Relaxed surfaces of TeZr3O8 (P1)

Miller indices refer to the conventional cell with roughly a = 5.4 Å, b = 5.3 Å, c = 5.4 Å, alpha = 90.0°, beta = 100.0°, gamma = 90.0°. A slab's termination, or an adsorbate's site, needn't be the most stable one. Unless it was free, the lattice is the bulk crystal's, which may come from another functional.

A (-111) slab (32 O, 4 Te and 12 Zr atoms), relaxed in r2SCAN with the first 22 atoms held:
48
Lattice="6.9877 0 0 3.4055 6.6535 0 0 0 26.9744" pbc="T T F"
O 5.57 4.195 11.109
O 7.045 0.611 11.162
Zr 3.613 5.192 11.566
O 3.36 3.037 11.773
Te 5.084 2.121 11.938
Zr 1.875 1.431 11.983
O 3.859 0.562 12.183
Zr 7.148 5.08 12.297
O 7.561 2.946 12.619
O 5.115 6.08 12.735
O 9.225 5.416 13.12
O 5.14 2.606 13.855
O 2.202 1.77 14.286
O 7.082 4.84 14.339
Zr 7.232 2.768 14.743
O 6.979 0.613 14.95
Te 5.121 6.35 15.115
Zr 8.899 5.66 15.16
O 3.896 4.791 15.361
Zr 3.779 2.656 15.474
O 4.192 0.522 15.796
O 8.734 3.656 15.912
O 1.691 0.785 7.574
O 4.12 2.79 7.597
O 8.87 6.628 8.229
Zr 3.529 1.038 8.399
O 6.694 5.383 8.467
Te 8.478 4.714 8.679
O 7.156 2.901 8.872
Zr 5.249 3.75 8.92
Zr 7.341 0.84 8.985
O 3.861 5.243 9.434
O 4.825 1.949 9.853
O 2.237 1.197 9.996
O 8.478 4.953 10.595
O 5.801 3.026 16.286
O 1.779 0.234 16.985
O 9.273 5.828 17.391
O 3.589 2.504 17.545
Zr 3.872 0.352 18.014
Te 8.824 3.908 18.12
O 7.074 4.842 18.141
O 7.588 2.392 18.288
Zr 5.56 3.232 18.25
Zr 0.632 0.141 18.624
O 4.406 4.805 18.91
O 5.483 1.232 18.972
O 2.434 0.5 19.393

A (11-1) slab (32 O, 4 Te and 12 Zr atoms), relaxed in r2SCAN with the first 20 atoms held:
48
Lattice="6.9877 0 0 3.3319 6.6058 0 0 0 27.0936" pbc="T T F"
O 8.652 4.919 11.288
Zr 4.993 0.622 11.591
Zr 3.242 3.534 11.815
O 5.319 2.651 11.914
Zr 6.695 4.207 12.123
O 4.602 5.106 12.21
Te 1.215 0.476 12.267
O 8.196 2.84 12.657
O 7.023 6.202 12.875
O 6.479 0.385 13.193
O 3.359 3.06 13.9
O 6.545 4.03 14.226
O 1.701 0.708 14.488
Zr 8.362 3.016 14.791
Zr 6.61 5.928 15.015
O 8.688 5.045 15.114
Zr 10.064 6.601 15.323
O 4.639 0.894 15.41
Te 4.584 2.87 15.467
O 4.577 5.234 15.858
O 6.708 4.798 7.418
O 3.231 5.919 7.708
O 5.118 2.393 7.99
Zr 4.904 4.88 8.413
Zr 6.727 1.048 8.644
O 8.212 2.655 8.582
O 1.977 0.247 8.782
Te 7.996 4.597 8.816
Zr 3.371 1.805 8.965
O 4.818 0.391 9.491
O 3.618 3.802 9.657
O 6.414 4.452 9.962
O 6.974 0.734 10.68
O 3.175 1.636 10.998
O 7.04 1.974 16.069
O 2.844 2.693 16.386
O 6.772 5.585 17.172
O 9.828 6.402 17.429
O 5.07 3.176 17.528
Zr 6.553 1.735 18.117
Zr 4.657 5.38 18.078
O 1.557 0.89 18.549
Zr 3.136 2.386 18.461
O 7.895 3.332 18.555
Te 7.754 5.25 18.814
O 4.712 1.248 19.059
O 3.371 4.23 19.134
O 6.067 5.122 19.613

A (111) slab (32 O, 4 Te and 12 Zr atoms), relaxed in r2SCAN with the first 20 atoms held:
48
Lattice="7.3985 0 0 -3.2361 6.8285 0 0 0 26.1257" pbc="T T F"
O 0.6 0.882 10.975
O 4.538 1.81 11.237
Zr 6.04 0.362 11.446
Zr 2.609 0.894 11.543
Te 0.465 4.476 11.506
Zr 4.107 3.902 11.753
O 2.383 2.884 12.225
O -1.275 4.095 12.366
O 0.89 6.443 12.589
O 3.737 5.745 12.778
O 6.497 1.365 13.348
O 2.064 0.713 13.562
O 4.255 3.209 13.899
O 0.794 4.137 14.161
Zr 2.296 2.689 14.37
Te 4.119 6.803 14.429
Zr -1.135 3.221 14.466
Zr 0.364 6.229 14.677
O -1.361 5.211 15.149
O 2.38 6.422 15.29
O 3.224 3.67 7.357
O -0.601 2.924 7.649
O 1.087 5.498 7.979
O -2.417 6.279 8.149
Te 4.115 2.354 8.362
Zr -0.679 4.805 8.478
Zr 3.063 5.425 8.555
Zr 0.389 1.567 8.885
O 6.053 0.623 9.237
O 2.521 1.807 9.293
O 4.654 3.85 9.472
O 0.072 3.401 9.898
O -0.444 5.828 10.378
O 2.757 5.202 10.522
O 0.283 1.875 15.457
O 3.192 1.233 15.648
O 2.606 3.648 16.211
O 5.648 3.057 16.399
O 0.483 5.64 16.847
O 4.448 6.139 17.141
Zr -1.345 4.927 17.267
Zr 2.495 5.612 17.453
Zr -0.375 1.88 17.618
Te 3.233 2.405 17.581
O 1.597 1.676 18.11
O 5.685 0.61 18.28
O -0.649 3.588 18.578
O 3.034 4.086 18.626
